Relaxed surfaces of Nb3Sn (Pm-3n)

Miller indices refer to the conventional cell with roughly a = 5.3 Å. A slab's termination, or an adsorbate's site, needn't be the most stable one. Unless it was free, the lattice is the bulk crystal's, which may come from another functional.

A (110) slab (18 Nb and 6 Sn atoms), relaxed in RPBE with the first 12 atoms held:
24
Lattice="5.3502 0 0 0 7.5664 0 0 0 25.1837" pbc="T T F"
Sn 0 3.87 6.225
Sn 2.675 7.479 6.225
Nb 2.675 4.616 7.103
Nb 0 6.734 7.103
Nb 1.338 1.892 8.023
Nb 4.013 1.892 8.023
Nb 0 4.814 8.995
Nb 2.675 6.536 8.995
Sn 0 0 9.923
Sn 2.675 3.783 9.923
Nb 2.675 0.946 10.869
Nb 0 2.837 10.869
Nb 1.338 5.675 11.776
Nb 4.013 5.675 11.776
Nb 0 0.981 12.778
Nb 2.675 2.802 12.778
Sn 0 3.841 13.638
Sn 2.675 7.509 13.638
Nb 2.675 4.756 14.917
Nb 0 6.593 14.917
Nb 1.338 1.892 15.439
Nb 4.013 1.892 15.439
Nb 0 4.506 16.395
Nb 2.675 6.844 16.395

A (110) slab (18 Nb and 6 Sn atoms), relaxed in RPBE with the first 12 atoms held:
24
Lattice="5.3502 0 0 0 7.5664 0 0 0 25.1837" pbc="T T F"
Nb 0 4.497 6.288
Nb 2.675 6.853 6.288
Nb 1.338 1.892 7.237
Nb 4.013 1.892 7.237
Nb 2.675 4.762 7.769
Nb 0 6.588 7.769
Sn 0 3.82 9.041
Sn 2.675 7.53 9.041
Nb 0 0.946 9.923
Nb 2.675 2.837 9.923
Nb 1.338 5.675 10.869
Nb 4.013 5.675 10.869
Nb 2.675 0.968 11.825
Nb 0 2.815 11.825
Sn 0 0.015 12.734
Sn 2.675 3.768 12.734
Nb 0 4.822 13.675
Nb 2.675 6.528 13.675
Nb 1.338 1.892 14.651
Nb 4.013 1.892 14.651
Nb 2.675 4.611 15.564
Nb 0 6.738 15.564
Sn 0 3.874 16.444
Sn 2.675 7.476 16.444

A (110) slab with OH added as an adsorbate (1 H, 36 Nb, 1 O and 12 Sn atoms), relaxed in RPBE with the first 24 atoms held:
50
Lattice="5.3502 7.5664 0 -5.3502 7.5664 0 0 0 25.1837" pbc="T T F"
Sn 0 3.87 6.225
Sn -2.675 7.479 6.225
Sn 2.675 7.479 6.225
Sn 0 11.437 6.225
Nb -2.675 4.616 7.103
Nb 2.675 4.616 7.103
Nb 0 6.734 7.103
Nb 0 14.3 7.103
Nb -1.338 1.892 8.023
Nb 1.338 1.892 8.023
Nb -1.338 9.458 8.023
Nb 1.338 9.458 8.023
Nb 0 4.814 8.995
Nb -2.675 6.536 8.995
Nb 2.675 6.536 8.995
Nb 0 12.38 8.995
Sn 0 0 9.923
Sn -2.675 3.783 9.923
Sn 2.675 3.783 9.923
Sn 0 7.566 9.923
Nb 0 2.837 10.869
Nb -2.675 8.512 10.869
Nb 2.675 8.512 10.869
Nb 0 10.404 10.869
Nb -4.008 5.676 11.776
Nb -1.329 5.668 11.779
Nb 1.342 5.676 11.788
Nb -1.335 13.24 11.776
Nb 0.001 1.001 12.794
Nb 0.033 8.545 12.776
Nb 2.698 10.348 12.795
Nb -2.685 10.366 12.773
Sn -2.673 7.518 13.62
Sn 0.02 11.397 13.625
Sn -0.006 3.85 13.676
Sn 2.705 7.5 13.668
Nb 2.708 4.753 14.825
Nb -0.025 6.603 14.814
Nb -2.7 4.76 14.931
Nb 0.067 14.156 14.937
Nb 1.327 1.906 15.441
Nb 1.351 9.429 15.443
Nb -1.34 9.46 15.44
Nb 4.002 9.466 15.46
Nb -2.586 6.869 16.374
Nb 0.006 12.064 16.376
Nb 0.311 4.615 16.47
Nb 2.518 6.732 16.464
O 1.405 5.724 18.002
H 0.88 6.35 18.533

A (110) slab with OH added as an adsorbate (1 H, 36 Nb, 1 O and 12 Sn atoms), relaxed in RPBE with the first 24 atoms held:
50
Lattice="5.3502 7.5664 0 -5.3502 7.5664 0 0 0 25.1837" pbc="T T F"
Sn 0 3.87 6.225
Sn -2.675 7.479 6.225
Sn 2.675 7.479 6.225
Sn 0 11.437 6.225
Nb -2.675 4.616 7.103
Nb 2.675 4.616 7.103
Nb 0 6.734 7.103
Nb 0 14.3 7.103
Nb -1.338 1.892 8.023
Nb 1.338 1.892 8.023
Nb -1.338 9.458 8.023
Nb 1.338 9.458 8.023
Nb 0 4.814 8.995
Nb -2.675 6.536 8.995
Nb 2.675 6.536 8.995
Nb 0 12.38 8.995
Sn 0 0 9.923
Sn -2.675 3.783 9.923
Sn 2.675 3.783 9.923
Sn 0 7.566 9.923
Nb 0 2.837 10.869
Nb -2.675 8.512 10.869
Nb 2.675 8.512 10.869
Nb 0 10.404 10.869
Nb -1.344 5.68 11.793
Nb 1.332 5.677 11.788
Nb 4.008 5.671 11.781
Nb 1.33 13.233 11.78
Nb -0.015 0.973 12.758
Nb -0.018 8.542 12.803
Nb -2.67 10.373 12.789
Nb 2.643 10.377 12.79
Sn -0.011 3.814 13.624
Sn -2.676 7.524 13.638
Sn 2.644 7.527 13.641
Sn -0.013 11.394 13.678
Nb -0.01 14.191 14.779
Nb -2.648 4.76 14.853
Nb 2.628 4.757 14.872
Nb -0.016 6.576 14.876
Nb -4.015 9.437 15.445
Nb -1.385 9.437 15.495
Nb 4.016 9.431 15.453
Nb 1.382 9.465 15.501
Nb -0.051 4.539 16.363
Nb -2.98 6.814 16.395
Nb 2.902 6.808 16.396
Nb -0.04 12.186 16.445
O -0.013 10.13 17.163
H -0.024 9.768 18.064

A (110) slab with OH added as an adsorbate (1 H, 36 Nb, 1 O and 12 Sn atoms), relaxed in RPBE with the first 24 atoms held:
50
Lattice="5.3502 7.5664 0 -5.3502 7.5664 0 0 0 25.1837" pbc="T T F"
Sn 0 3.87 6.225
Sn -2.675 7.479 6.225
Sn 2.675 7.479 6.225
Sn 0 11.437 6.225
Nb -2.675 4.616 7.103
Nb 2.675 4.616 7.103
Nb 0 6.734 7.103
Nb 0 14.3 7.103
Nb -1.338 1.892 8.023
Nb 1.338 1.892 8.023
Nb -1.338 9.458 8.023
Nb 1.338 9.458 8.023
Nb 0 4.814 8.995
Nb -2.675 6.536 8.995
Nb 2.675 6.536 8.995
Nb 0 12.38 8.995
Sn 0 0 9.923
Sn -2.675 3.783 9.923
Sn 2.675 3.783 9.923
Sn 0 7.566 9.923
Nb 0 2.837 10.869
Nb -2.675 8.512 10.869
Nb 2.675 8.512 10.869
Nb 0 10.404 10.869
Nb -4.012 5.678 11.774
Nb -1.338 5.678 11.774
Nb 1.341 5.68 11.783
Nb 4.01 5.68 11.783
Nb -0.014 0.989 12.783
Nb 0.013 8.555 12.783
Nb -2.675 10.379 12.786
Nb 2.675 10.361 12.786
Sn -0.008 3.848 13.635
Sn -2.675 7.519 13.627
Sn 0.008 11.415 13.635
Sn 2.675 7.507 13.663
Nb 2.674 4.744 14.844
Nb -2.675 4.777 14.946
Nb -0.02 6.601 14.907
Nb 0.02 14.167 14.907
Nb 1.345 1.917 15.436
Nb -1.344 9.483 15.435
Nb 1.355 9.482 15.437
Nb 3.994 9.483 15.437
Nb 0.06 4.542 16.388
Nb -2.676 6.898 16.391
Nb -0.066 12.11 16.389
Nb 2.678 6.888 16.532
O 2.685 6.418 18.437
H 2.691 7.099 19.131
